Relaxed structures: P4/mmm NbRu(101) on P63mc AlN(11-20)

6 cells of NbRu(101) on 3 of AlN(11-20), with [1-1-1] along [1-100]; the film is strained by +1.0% and −4.5% in the plane and +2.5% along its normal. The learned potential PET-MAD placed the film on the substrate, for up to three pairs of terminations. DFT then relaxed up to 6 Å on each side of the interface, with the rest of the substrate held and the rest of the film rigid, and the same atoms of each slab alone.

The interface (72 Al, 72 N, 36 Nb and 36 Ru atoms), relaxed in r2SCAN+rVV10:
216
Lattice="0 5.3721 0 -14.9154 0 0 0 0 44.8" pbc="T T F"
N -11.808 0.896 6.977
N -6.837 0.896 6.977
N -1.865 0.896 6.977
N -14.293 4.478 6.978
N -9.321 4.478 6.978
N -4.349 4.478 6.978
Al -10.046 0.734 7.148
Al -5.074 0.734 7.148
Al -0.102 0.734 7.148
Al -12.53 4.64 7.145
Al -7.559 4.64 7.145
Al -2.587 4.64 7.145
N -14.324 1.79 8.498
Al -12.428 1.804 8.46
N -9.353 1.79 8.498
Al -7.456 1.804 8.46
N -4.381 1.79 8.498
Al -2.484 1.804 8.46
N -11.838 3.582 8.496
Al -9.943 3.568 8.459
N -6.867 3.582 8.496
Al -4.971 3.568 8.459
N -1.895 3.582 8.496
Al 0.001 3.568 8.459
N -11.853 0.905 10.053
Al -9.953 0.891 10.072
N -6.881 0.905 10.053
Al -4.981 0.891 10.072
N -1.909 0.905 10.053
Al -0.009 0.891 10.072
N -14.338 4.468 10.053
Al -12.438 4.482 10.071
N -9.366 4.468 10.053
Al -7.466 4.482 10.071
N -4.395 4.468 10.053
Al -2.494 4.482 10.071
N -14.333 1.79 11.605
Al -12.438 1.794 11.608
N -9.361 1.79 11.605
Al -7.466 1.794 11.608
N -4.39 1.79 11.605
Al -2.494 1.794 11.608
N -11.848 3.582 11.605
Al -9.952 3.579 11.607
N -6.876 3.582 11.605
Al -4.98 3.579 11.607
N -1.904 3.582 11.605
Al -0.009 3.579 11.607
N -11.849 0.895 13.154
Al -9.952 0.895 13.154
N -6.878 0.895 13.154
Al -4.98 0.895 13.154
N -1.906 0.895 13.154
Al -0.008 0.895 13.154
N -14.335 4.477 13.154
Al -12.438 4.477 13.154
N -9.364 4.477 13.154
Al -7.466 4.477 13.154
N -4.392 4.477 13.154
Al -2.494 4.477 13.154
N -14.335 1.791 14.705
Al -12.438 1.791 14.705
N -9.364 1.791 14.705
Al -7.466 1.791 14.705
N -4.392 1.791 14.705
Al -2.494 1.791 14.705
N -11.849 3.581 14.705
Al -9.952 3.581 14.705
N -6.878 3.581 14.705
Al -4.98 3.581 14.705
N -1.906 3.581 14.705
Al -0.008 3.581 14.705
N -11.849 0.895 16.256
Al -9.952 0.895 16.256
N -6.878 0.895 16.256
Al -4.98 0.895 16.256
N -1.906 0.895 16.256
Al -0.008 0.895 16.256
N -14.335 4.477 16.256
Al -12.438 4.477 16.256
N -9.364 4.477 16.256
Al -7.466 4.477 16.256
N -4.392 4.477 16.256
Al -2.494 4.477 16.256
N -14.335 1.791 17.806
Al -12.438 1.791 17.806
N -9.364 1.791 17.806
Al -7.466 1.791 17.806
N -4.392 1.791 17.806
Al -2.494 1.791 17.806
N -11.849 3.581 17.806
Al -9.952 3.581 17.806
N -6.878 3.581 17.806
Al -4.98 3.581 17.806
N -1.906 3.581 17.806
Al -0.008 3.581 17.806
N -4.39 4.49 19.349
Al -2.494 4.484 19.346
N -11.855 0.89 19.367
Al -9.956 0.894 19.359
N -6.881 0.902 19.364
Al -4.982 0.906 19.358
N -1.902 0.9 19.361
Al -0.003 0.889 19.369
N -14.33 4.467 19.362
Al -12.433 4.466 19.363
N -9.366 4.475 19.361
Al -7.469 4.482 19.352
N -14.34 1.765 20.946
Al -12.44 1.765 20.937
N -9.368 1.786 20.912
Al -7.472 1.802 20.916
N -4.388 1.821 20.896
Al -2.491 1.803 20.91
N -11.847 3.555 20.906
Al -9.953 3.575 20.913
N -6.879 3.59 20.898
Al -4.986 3.605 20.898
N -1.897 3.587 20.884
Al -0.003 3.563 20.904
Al -7.464 4.497 22.44
N -4.383 4.55 22.42
Al -2.507 4.498 22.406
N -11.842 0.832 22.477
Al -9.956 0.892 22.469
N -6.859 0.898 22.457
N -1.902 0.888 22.459
Al -0.013 0.863 22.523
Al -4.977 0.954 22.457
Al -12.425 4.422 22.474
N -14.316 4.452 22.462
N -9.348 4.492 22.454
N -4.392 1.91 23.95
N -11.794 3.453 23.942
N -1.905 3.549 23.875
Al -0.015 3.503 23.933
N -6.849 3.576 23.932
Al -2.475 1.733 24.038
N -9.308 1.811 23.954
Al -9.869 3.623 24.026
Al -4.926 3.725 23.993
Al -12.45 1.623 24.079
N -14.333 1.722 24.079
Al -7.375 1.734 24.054
Nb -2.131 4.019 25.829
Nb -9.589 1.482 25.941
Nb -11.95 3.688 25.94
Nb -7.031 3.971 25.912
Nb -4.531 1.779 26.011
Ru -14.329 2.662 26.19
Nb -14.549 0.064 26.312
Ru -4.51 4.6 26.447
Ru -12.021 0.791 26.47
Ru -2.029 1.229 26.505
Ru -9.436 4.284 26.543
Ru -7.158 1.067 26.554
Ru -5.783 2.847 28.321
Ru -10.791 2.481 28.398
Nb -0.858 2.609 28.433
Ru -13.243 4.11 28.415
Nb -8.258 2.787 28.508
Nb -5.892 0.139 28.631
Ru -3.509 1.099 28.629
Nb -3.264 3.765 28.598
Nb -10.914 5.125 28.646
Nb -13.426 1.453 28.652
Ru -0.969 5.263 28.724
Ru -8.423 0.126 28.853
Nb -4.679 2.626 30.74
Nb -12.097 2.695 30.705
Nb -14.501 4.33 30.71
Nb -2.212 0.9 30.786
Nb -9.691 1.13 30.888
Ru -7.106 1.702 30.932
Ru -9.66 3.759 30.918
Nb -7.14 4.333 30.931
Ru -12.154 0.012 31.069
Ru -14.67 1.663 31.06
Ru -2.114 3.59 31.073
Ru -4.645 5.297 31.083
Nb -13.351 0.884 33.2
Nb -5.893 0.884 33.2
Ru -10.865 1.779 33.2
Ru -3.407 1.779 33.2
Nb -8.379 2.674 33.2
Nb -0.921 2.674 33.2
Ru -13.351 3.57 33.2
Ru -5.893 3.57 33.2
Nb -10.865 4.465 33.2
Nb -3.407 4.465 33.2
Ru -8.379 5.36 33.2
Ru -0.921 5.36 33.2
Nb -9.578 0.933 35.476
Nb -2.121 0.933 35.476
Nb -12.064 2.724 35.476
Nb -4.606 2.724 35.476
Nb -14.55 4.514 35.476
Nb -7.092 4.514 35.476
Ru -12.065 0.041 35.593
Ru -4.607 0.041 35.593
Ru -14.551 1.831 35.593
Ru -7.093 1.831 35.593
Ru -9.579 3.622 35.593
Ru -2.121 3.622 35.593
Ru -8.335 0.044 37.622
Ru -0.877 0.044 37.622
Ru -10.821 1.835 37.622
Ru -3.363 1.835 37.622
Ru -13.307 3.626 37.622
Ru -5.849 3.626 37.622
Nb -13.309 0.941 37.861
Nb -5.851 0.941 37.861
Nb -8.337 2.732 37.861
Nb -0.879 2.732 37.861
Nb -10.823 4.522 37.861
Nb -3.365 4.522 37.861

The strained slab of P4/mmm NbRu(101) alone (36 Nb and 36 Ru atoms), relaxed in r2SCAN+rVV10:
72
Lattice="0 5.3721 0 -14.9154 0 0 0 0 25.6" pbc="T T F"
Nb -9.937 0.727 6.925
Nb -2.48 0.727 6.925
Nb -12.423 2.517 6.924
Nb -4.966 2.517 6.925
Nb -14.909 4.308 6.925
Nb -7.451 4.308 6.925
Ru -7.466 1.62 7.219
Ru -0.008 1.62 7.218
Ru -9.951 3.411 7.219
Ru -2.494 3.411 7.219
Ru -12.437 5.201 7.219
Ru -4.98 5.201 7.219
Ru -11.181 1.597 9.177
Ru -3.723 1.597 9.177
Ru -13.667 3.387 9.176
Ru -6.209 3.388 9.177
Ru -8.695 5.179 9.177
Ru -1.237 5.178 9.177
Nb -13.678 0.741 9.382
Nb -6.22 0.742 9.382
Nb -8.706 2.533 9.382
Nb -1.248 2.532 9.382
Nb -11.192 4.323 9.382
Nb -3.734 4.323 9.382
Nb -2.155 1.044 11.55
Nb -14.584 4.626 11.55
Nb -9.612 1.044 11.55
Nb -12.098 2.836 11.55
Nb -4.641 2.835 11.55
Nb -7.126 4.626 11.55
Ru -12.097 0.203 11.813
Ru -4.639 0.203 11.813
Ru -14.583 1.993 11.813
Ru -7.126 1.993 11.813
Ru -9.611 3.784 11.814
Ru -2.154 3.784 11.813
Ru -8.326 0.238 13.967
Ru -0.869 0.238 13.967
Nb -13.298 1.134 13.967
Nb -5.841 1.134 13.967
Ru -10.812 2.029 13.967
Ru -3.355 2.029 13.967
Nb -8.326 2.924 13.967
Nb -0.869 2.924 13.967
Ru -13.298 3.82 13.967
Ru -5.841 3.82 13.967
Nb -10.812 4.715 13.967
Nb -3.355 4.715 13.967
Nb -9.526 1.183 16.243
Nb -2.068 1.183 16.243
Nb -12.012 2.973 16.243
Nb -4.554 2.973 16.243
Nb -14.498 4.764 16.243
Nb -7.04 4.764 16.243
Ru -12.012 0.29 16.36
Ru -4.555 0.29 16.36
Ru -14.498 2.081 16.36
Ru -7.041 2.081 16.36
Ru -9.527 3.872 16.36
Ru -2.069 3.872 16.36
Ru -8.282 0.294 18.389
Ru -0.825 0.294 18.389
Ru -10.768 2.085 18.389
Ru -3.31 2.085 18.389
Ru -13.254 3.876 18.389
Ru -5.796 3.876 18.389
Nb -13.256 1.191 18.628
Nb -5.798 1.191 18.628
Nb -8.284 2.982 18.628
Nb -0.826 2.982 18.628
Nb -10.77 4.772 18.628
Nb -3.312 4.772 18.628
